Relaxed structures: amorphous Hf67Ti27Zn6 oxide

A learned potential made each cell by melting and quenching, and DFT then relaxed it at 0 K.

A cell of the glass, with its volume free (Hf23O66Ti9Zn2), relaxed in r2SCAN+rVV10:
100
Lattice="10.6862 0 0 0 10.6862 0 0 0 10.6862" pbc="T T T"
O 5.58 6.426 0.064
O 0.757 6.791 0.157
O 7.85 7.623 0.173
O 3.442 5.357 0.8
O 4.595 9.848 0.801
O 4.34 3.089 0.95
O 1.184 3.5 0.896
O 10.512 1.06 1.022
O 6.126 1.218 1.012
Hf 9.653 6.798 0.975
Hf 5.775 8.228 1.007
Ti 5.263 4.715 1.095
O 1.749 9.008 1.322
Hf 2.474 6.994 1.371
O 3.092 1.025 1.488
Hf 10.101 3.006 1.632
O 8.062 2.497 1.833
Hf 9.835 9.992 1.784
O 9.748 5.123 2.199
O 4.057 7.906 2.209
Hf 3.192 9.89 2.395
O 9.88 8.049 2.519
O 8.069 10.376 2.483
O 5.948 4.865 2.71
Ti 3.508 2.503 2.761
O 6.602 7.915 2.753
Hf 6.804 1.13 2.912
O 1.561 6.549 3.105
O 2.818 4.026 3.211
O 0.405 10.225 3.287
O 5.155 2.452 3.534
O 5.15 10.475 3.518
O 10.065 2.897 3.614
O 2.769 1.125 4.025
Ti 9.994 4.911 4.093
Hf 0.54 8.06 4.134
O 2.47 9.229 4.284
O 7.386 2.205 4.555
Hf 6.313 4.061 4.628
Hf 5.972 7.811 4.605
Hf 2.733 5.544 4.662
O 9.763 6.646 4.831
O 4.103 7.06 4.949
Hf 0.991 0.387 4.975
O 0.85 4.584 5.003
Ti 4.27 0.296 5.099
O 9.283 0.488 5.082
O 8.533 4.355 5.104
O 4.441 4.449 5.224
Ti 9.159 2.274 5.35
O 6.714 6.03 5.261
O 1.612 7.093 5.551
O 7.688 8.339 5.564
O 0.139 9.314 5.74
O 0.391 2.126 5.855
O 4.916 9.356 5.862
O 5.26 1.171 6.241
Hf 2.956 8.359 6.267
Hf 8.925 9.657 6.439
O 2.594 10.615 6.353
Hf 8.433 6.298 6.462
O 2.653 5.128 6.711
O 6.072 3.526 6.788
O 2.939 2.66 7.007
Hf 1.022 3.875 6.969
O 8.415 2.136 7.104
Ti 4.148 4.031 7.079
O 9.907 4.929 7.245
Ti 6.637 1.854 7.34
O 7.127 10.26 7.55
O 4.525 7.858 7.696
O 8.861 7.944 7.786
O 1.8 8.398 7.913
Ti 5.41 9.456 7.985
Hf 2.422 0.983 8.124
O 7.175 5.883 8.11
O 9.71 10.329 8.2
O 0.687 2.091 8.323
O 4.174 10.598 8.741
O 4.15 4.692 8.835
O 1.308 4.553 8.925
O 6.09 1.858 9.097
Zn 10.065 4.442 9.13
Zn 4.111 6.587 9.072
Hf 8.279 9.191 9.345
Hf 10.314 0.979 9.605
O 3.163 2.142 9.581
O 6.226 8.95 9.578
O 1.429 10.637 9.601
Ti 7.241 5.883 9.846
Hf 1.364 8.598 9.767
O 8.335 0.394 10.206
O 9.41 2.852 10.153
O 8.989 5.513 10.225
O 3.125 7.755 10.206
Hf 2.589 3.924 10.289
Hf 4.466 0.992 10.631
Hf 7.481 2.252 10.59
O 6.694 4.198 10.605
O 10.002 8.991 10.593

A cell of the glass, with its volume free (Hf23O66Ti9Zn2), relaxed in r2SCAN+rVV10:
100
Lattice="10.6824 0 0 0 10.6824 0 0 0 10.6824" pbc="T T T"
Hf 0.208 8.831 0.108
O 8.006 0.817 0.341
O 4.651 3.744 0.316
O 8.775 3.485 0.584
O 2.389 1.786 0.739
Hf 4.353 1.793 0.828
O 2.173 9.083 0.821
Hf 6.684 4.136 1.063
Hf 10.054 5.092 1.14
O 8.032 5.93 1.238
O 10.417 7.225 1.245
O 0.032 10.439 1.275
Hf 9.681 1.523 1.407
O 3.709 6.981 1.664
O 5.996 2.264 1.905
O 3.969 0.117 1.984
O 0.185 3.24 1.964
O 5.878 5.525 2.417
Ti 2.015 10.098 2.389
O 1.215 5.687 2.554
O 7.672 3.863 2.873
Ti 10.416 7.198 3.129
O 5.69 8.622 3.098
O 8.967 1.534 3.209
O 9.656 5.402 3.189
O 0.993 8.672 3.213
O 2.711 3.416 3.349
Ti 1.025 4.142 3.349
Hf 4.729 6.894 3.33
O 8.615 7.573 3.268
Ti 7.652 5.682 3.371
O 1.128 0.651 3.514
Ti 4.901 10.31 3.47
O 6.848 10.629 3.525
Hf 7.081 2.01 3.703
O 3.242 9.441 3.907
O 4.945 1.235 4.38
Hf 7.498 8.87 4.419
O 6.481 6.818 4.532
O 9.313 9.885 4.587
O 5.827 3.7 4.689
Hf 3.987 2.962 4.752
Ti 0.009 0.274 4.921
O 3.377 6.797 4.871
O 0.332 6.996 4.984
Hf 1.944 8.261 5.015
O 8.089 5.014 5.15
O 0.405 4.261 5.218
O 7.562 1.975 5.704
O 3.252 4.388 6.009
O 1.23 9.92 6.022
O 2.884 1.956 6.14
Hf 9.706 5.799 6.052
O 8.524 7.519 6.093
O 6.54 9.404 6.112
O 0.12 1.666 6.227
Hf 6.93 3.763 6.386
Zn 6.618 6.82 6.522
Zn 7.511 0.331 6.632
Hf 1.475 3.385 6.651
Hf 3.487 6.156 6.961
O 4.864 7.601 6.995
O 2.254 7.872 7.049
O 5.624 5.175 7.227
O 3.967 10.271 7.183
O 9.273 10.267 7.172
O 5.462 2.654 7.49
O 8.57 4.506 7.47
O 1.558 5.297 7.561
Hf 3.887 1.462 7.85
O 10.251 6.859 7.773
Hf 9.038 8.446 7.921
Ti 2.191 9.559 7.859
Hf 10.461 0.914 8.114
Hf 5.376 9.023 8.202
O 0.218 3.206 8.258
O 1.907 0.933 8.444
O 8.53 1.709 8.413
O 7.194 7.642 8.37
O 6.834 10.414 8.507
O 3.115 3.232 8.708
O 0.413 9.592 8.808
Ti 0.651 5.904 9.041
Hf 5.022 4.284 9.052
O 3.778 5.985 9.09
O 3.423 9.065 9.139
Hf 8.983 3.551 9.202
Ti 7.062 1.195 9.59
O 6.882 3.149 9.648
O 4.98 1.119 9.755
O 9.578 5.489 9.786
O 1.433 7.299 9.838
Hf 1.563 2.798 10.002
O 8.968 8.418 10.008
O 10.471 1.793 10.102
O 6.35 5.491 10.066
O 5.495 8.173 10.262
Hf 7.265 7.201 10.38
O 1.077 4.656 10.508
Hf 3.453 7.525 10.523

A cell of the glass, with its volume free (Hf22O64Ti9Zn2), relaxed in r2SCAN+rVV10:
97
Lattice="10.5955 0 0 0 10.5955 0 0 0 10.5955" pbc="T T T"
O 4.477 2.066 0.191
Zn 4.533 6.688 0.415
O 7.823 4.399 0.523
Hf 6.206 3.281 0.588
O 10.156 1.832 0.81
O 1.977 2.475 0.802
O 4.79 4.856 0.84
Hf 6.382 9.113 0.912
O 7.299 1.505 0.967
O 10.446 4.647 1.091
Hf 0.81 6.477 1.159
O 2.032 8.286 1.182
Hf 9.261 0.08 1.278
O 2.218 5.035 1.398
O 9.343 6.795 1.599
Ti 8.758 5.016 1.864
Zn 3.745 1.539 1.999
O 5.125 7.751 1.967
O 7.924 8.95 2.209
O 5.391 10.407 2.312
O 5.412 2.795 2.422
Hf 0.884 3.433 2.377
O 10.488 9.569 2.619
Hf 6.641 1.361 2.929
O 7.09 5.384 2.987
O 2.92 0.045 3.071
O 9.382 3.69 3.146
O 0.761 7.186 3.13
Hf 1.795 8.929 3.086
O 8.563 0.735 3.151
Hf 9.352 8.017 3.289
O 0.463 1.708 3.438
O 2.783 2.648 3.411
Hf 5.604 6.666 3.552
O 1.295 4.568 4.087
Ti 4.731 9.878 4.083
O 4 5.646 4.222
O 7.327 2.801 4.341
O 9.319 6.13 4.29
O 5.86 8.557 4.42
Hf 9.328 1.983 4.494
O 3.291 8.323 4.464
O 5.868 0.62 4.719
Hf 1.88 1.163 4.777
Ti 3.254 3.841 4.788
Hf 7.851 4.753 4.907
O 1.249 9.696 5.139
O 6.74 6.429 5.226
O 9.016 8.786 5.231
O 4.681 3.043 5.343
Hf 0.175 5.385 5.484
O 3.552 0.129 5.577
Ti 3.08 6.629 5.625
O 9.595 3.613 5.796
O 0.058 1.1 5.919
O 1.338 7.034 5.885
O 2.1 2.762 5.99
Hf 6.288 2.126 6.117
O 8.199 1.38 6.264
O 2.947 4.988 6.459
Hf 7.74 7.637 6.523
Ti 2.869 9.268 6.473
O 6.855 4.04 6.569
Hf 10.314 9.707 6.61
O 8.802 5.89 6.738
O 3.929 7.665 6.86
Ti 9.638 2.236 7.476
O 0.468 4.997 7.528
O 6.887 9.241 7.554
O 9.479 8.133 7.699
O 1.404 9.298 7.722
Ti 2.056 3.861 7.776
O 6.419 6.676 7.836
O 3.927 9.869 7.911
O 5.974 1.359 7.977
O 9.457 0.338 8.115
Hf 7.283 4.842 8.39
Ti 10.107 6.465 8.396
O 8.445 2.991 8.485
O 0.626 2.363 8.595
O 3.239 2.661 8.597
Hf 5.222 8.243 8.555
Hf 7.495 0.14 8.682
Hf 4.238 0.977 9.074
O 2.456 4.982 9.148
O 5.833 3.908 9.284
O 8.842 5.831 9.334
O 3.569 7.817 9.692
O 0.634 7.197 9.792
Hf 1.853 8.925 9.82
O 5.62 10.118 9.815
O 2.534 0.267 9.963
Ti 0.887 1.378 10.224
O 6.186 7.604 10.229
O 8.093 9.883 10.397
O 0.253 10.186 10.532
Hf 3.261 3.905 10.57

A cell of the glass, with its volume free (Hf22O64Ti9Zn2), relaxed in r2SCAN+rVV10:
97
Lattice="10.4498 0 0 0 10.4498 0 0 0 10.4498" pbc="T T T"
O 2.601 7.774 0.109
O 9.913 8.665 0.119
O 4.397 9.997 0.095
Hf 7.004 5.943 0.492
O 7.227 9.958 0.462
Ti 9.231 10.377 0.712
O 0.584 0.81 0.861
O 5.721 2.326 0.923
O 2.775 2.135 1.008
O 3.183 4.884 1.054
O 5.684 7.537 1.081
Hf 0.94 7.811 1.221
Zn 3.987 6.775 1.316
O 8.491 1.608 1.366
O 0.188 6.041 1.529
Hf 4.408 0.894 1.607
O 5.823 4.932 1.895
O 8.157 7.033 1.87
O 8.455 4.43 2.188
Hf 6.902 8.704 2.267
Ti 1.494 1.484 2.4
O 0.675 3.264 2.353
Hf 1.761 4.957 2.522
O 8.724 9.656 2.484
O 2.475 6.974 2.567
O 2.823 0.242 2.766
Hf 9.194 2.667 2.903
Ti 9.122 5.92 2.934
O 5.699 10.33 2.858
Ti 5.928 3.526 2.99
O 0.679 8.719 2.974
O 10.377 1.031 3.318
O 4.51 2.382 3.28
O 7.275 2.301 3.728
O 2.994 4.741 4.005
O 0.36 5.822 3.954
O 6.729 7.838 3.975
Hf 9.828 9.825 4.324
Hf 1.775 7.674 4.383
O 1.946 2.074 4.647
Zn 2.855 0.142 4.749
Hf 6.134 0.629 4.725
O 5.792 4.095 4.74
O 8.378 5.412 4.71
O 9.365 7.89 4.828
O 3.481 8.512 4.833
O 9.466 3.07 4.854
Hf 3.66 3.318 5.165
O 7.982 10.186 5.171
O 1.238 9.505 5.342
O 4.308 1.24 5.661
Ti 9.805 6.176 5.741
O 5.703 9.448 5.733
Hf 7.625 3.587 5.762
Hf 7.4 8.156 5.791
O 10.092 0.641 6.129
O 1.122 6.806 6.091
Hf 0.527 2.602 6.169
O 6.785 1.717 6.421
O 2.165 3.803 6.527
O 5.988 6.992 6.638
O 3.623 6.233 6.737
Hf 4.322 8.245 6.651
O 10.312 4.666 6.832
O 4.757 3.546 6.993
O 8.711 6.932 7.037
O 9.026 2.608 7.346
Ti 1.076 9.937 7.314
Hf 8.474 0.588 7.441
O 7.255 4.643 7.368
Hf 1.857 5.547 7.542
O 1.519 1.355 7.565
O 2.421 8.581 7.562
Hf 4.927 1.578 7.664
Hf 5.294 5.394 7.702
O 7.387 9.307 7.709
O 9.975 9.262 7.855
O 4.458 10.052 7.944
Hf 9.336 4.225 8.693
O 0.416 6.315 8.781
O 4.674 7.778 8.798
O 6.444 1.018 8.875
O 3.296 4.925 8.899
Hf 9.224 7.528 8.909
O 3.699 2.296 9.174
O 0.537 3.301 9.335
Ti 3.194 8.993 9.324
Hf 6.127 9.233 9.324
O 1.746 10.15 9.31
O 8.961 0.712 9.451
O 7.271 7.545 9.577
Hf 1.685 1.714 9.661
O 5.634 4.91 9.697
O 7.874 3.314 9.794
O 8.719 5.699 9.893
Ti 4.059 3.971 10.193
Ti 7.28 1.816 10.391

A cell of the glass, with its volume free (Hf23O66Ti9Zn2), relaxed in r2SCAN+rVV10:
100
Lattice="10.6893 0 0 0 10.6893 0 0 0 10.6893" pbc="T T T"
O 0.438 1.996 0.149
O 2.085 4.989 0.078
O 7.836 5.271 0.098
Hf 9.824 8.144 0.184
O 2.377 10.612 0.243
O 4.458 7.783 0.336
Hf 2.704 6.947 0.713
Ti 9.476 1.208 0.838
O 4.811 4.886 0.932
O 7.694 0.256 0.968
O 10.392 9.915 0.956
O 7.988 8.053 1.095
Ti 6.108 8.183 1.068
O 8.658 2.732 1.202
Hf 1.664 3.202 1.322
Hf 9.181 4.592 1.367
Ti 1.47 10.179 1.664
O 10.002 6.716 1.777
O 1.708 8.315 1.836
O 5.822 9.671 2.083
O 1.432 1.466 2.392
O 0.396 4.353 2.371
O 6.095 6.878 2.411
O 2.7 5.994 2.505
O 3.228 3.348 2.714
O 9.347 0.892 2.844
Hf 4.545 4.961 2.921
Hf 7.559 0.044 2.98
Hf 8.155 7.064 3.012
O 2.919 10.327 2.987
O 8.476 5.062 3.256
O 5.073 1.25 3.426
Hf 0.782 6.09 3.439
Ti 4.71 10.121 3.491
O 8.475 9.061 3.558
O 6.106 3.906 3.787
Hf 2.788 1.678 3.915
O 0.667 9.73 4.124
O 4.094 8.429 4.188
O 9.873 7.037 4.413
Zn 9.954 1.623 4.489
Ti 2.322 9.138 4.616
O 6.189 9.677 4.625
O 7.332 1.228 4.672
O 4.333 5.886 4.747
O 7.09 6.61 4.81
O 1.845 7.324 4.806
Ti 5.759 2.465 4.855
O 1.275 4.853 5.031
O 3.537 0.107 5.149
O 1.192 1.954 5.09
Hf 9.828 8.935 5.137
O 3.958 2.87 5.272
Hf 7.899 4.713 5.29
O 9.482 3.406 5.397
Hf 5.479 7.631 5.413
O 9.301 0.206 5.849
Hf 2.73 5.921 6.079
Ti 7.176 10.57 6.079
O 6.7 3.388 6.22
O 7.94 8.754 6.22
Hf 0.532 3.385 6.421
O 2.266 9.328 6.475
O 5.607 1.079 6.584
O 8.344 5.725 7.012
O 4.314 6.961 6.967
O 10.326 8.812 7.145
O 5.551 9.106 7.058
Hf 3.992 10.434 7.082
Zn 3.688 2.957 7.159
O 2.288 4.296 7.48
O 1.45 6.729 7.463
O 7.659 0.366 7.815
O 0.364 1.758 7.818
Hf 9.767 0.18 7.947
O 10.399 4.488 7.869
Hf 8.381 7.665 7.861
O 3.142 1.291 7.99
Ti 6.438 2.286 8.057
Hf 1.505 8.58 8.204
O 5.078 3.55 8.42
O 7.92 3.072 8.58
O 6.742 6.917 8.675
O 3.4 9.181 8.676
Hf 4.938 7.783 8.832
Hf 8.634 4.848 9.005
O 0.675 10.196 9.033
Hf 0.943 5.515 9.068
O 9.727 6.759 9.14
O 3.601 6.231 9.348
O 8.748 9.126 9.314
Hf 1.755 1.211 9.474
O 6.011 1.228 9.499
O 9.049 0.904 9.734
Ti 7.276 10.652 9.849
Hf 4.025 4.35 9.96
O 6.174 9.166 9.976
O 1.183 7.491 10.054
O 10.282 4.558 10.322
O 2.923 2.691 10.381

A cell of the glass, with its volume free (Hf22O64Ti9Zn2), relaxed in r2SCAN+rVV10:
97
Lattice="10.5636 0 0 0 10.5636 0 0 0 10.5636" pbc="T T T"
O 9.187 4.015 0.035
O 5.412 1.504 0.058
O 2.605 0.268 0.215
O 3.928 7.093 0.213
O 3.759 3.742 0.331
Ti 6.886 0.465 0.453
O 10.293 1.022 0.632
Hf 7.879 5.594 0.599
O 6.741 7.3 0.661
Ti 0.015 2.737 0.889
Ti 2.389 7.42 0.984
O 5.232 9.522 0.987
Ti 9.239 8.515 1.134
Hf 5.609 3.252 1.349
O 1.576 5.769 1.558
O 7.306 1.855 1.665
O 7.841 9.601 1.711
O 9.204 6.747 1.761
O 0.253 8.964 1.813
Hf 3.54 0.003 1.949
O 1.593 2.488 1.931
Hf 2.652 4.164 2.083
O 7.077 4.754 2.192
O 2.918 8.612 2.286
O 4.303 1.802 2.443
O 9.909 3.371 2.548
O 4.485 4.597 2.627
Hf 6.216 8.564 2.636
Zn 0.078 6.11 2.945
O 1.957 0.314 3.174
Hf 8.221 2.619 3.395
O 6.107 2.959 3.439
O 5.084 10.05 3.44
O 5.258 7.015 3.474
O 9.65 1.115 3.788
Hf 1.31 9.062 3.804
Hf 0.918 2.076 3.943
O 1.722 7.012 3.866
Ti 5.443 1.273 3.954
O 1.998 3.954 4.059
Hf 5.93 4.911 4.121
O 7.217 1.014 4.422
O 7.37 8.792 4.425
O 7.935 4.159 4.655
O 10.086 5.709 4.727
O 10.169 9.024 4.678
Hf 3.564 7.156 4.791
Hf 8.777 10.328 5.02
O 2.766 9.086 5.268
O 4.444 1.185 5.446
O 10.509 3.177 5.461
O 4.321 5.443 5.458
O 1.397 1.075 5.614
O 6.779 6.083 5.647
Hf 1.14 4.917 5.71
O 5.694 3.584 5.833
Ti 8.706 5.284 5.961
O 4.874 8.035 6.072
Hf 6.914 8.068 6.317
O 2.223 6.532 6.424
Hf 4.122 9.918 6.569
O 9.121 0.907 6.665
O 8.655 6.989 6.708
O 6.179 10.089 6.778
Ti 5.115 2.306 6.937
Hf 0.366 1.904 7.082
O 10.219 5.218 7.138
Hf 5.508 5.329 7.228
O 8.473 9.167 7.251
O 1.678 3.635 7.516
O 7.476 4.556 7.694
O 3.906 1.004 7.791
O 6.725 2.043 7.78
O 0.538 8.11 7.799
Hf 7.645 0.246 8.049
O 4.584 3.607 8.111
O 6.291 7.143 8.192
Ti 9.462 7.789 8.22
O 9.52 2.995 8.331
Hf 2.401 7.383 8.27
O 3.936 5.946 8.401
O 3.866 8.875 8.419
O 0.854 0.538 8.482
Ti 7.768 3.216 8.941
Hf 2.921 4.252 9.105
Hf 10.426 4.73 9.067
O 1.591 5.827 9.282
O 9.193 6.37 9.492
O 6.658 9.731 9.49
Zn 3.94 0.84 9.601
O 8.003 1.303 9.765
Hf 5.453 8.099 9.791
O 9.508 9.035 9.924
O 1.165 3.487 10.141
O 1.685 8.325 10.133
O 6.641 4.126 10.243
Hf 0.746 10.205 10.151
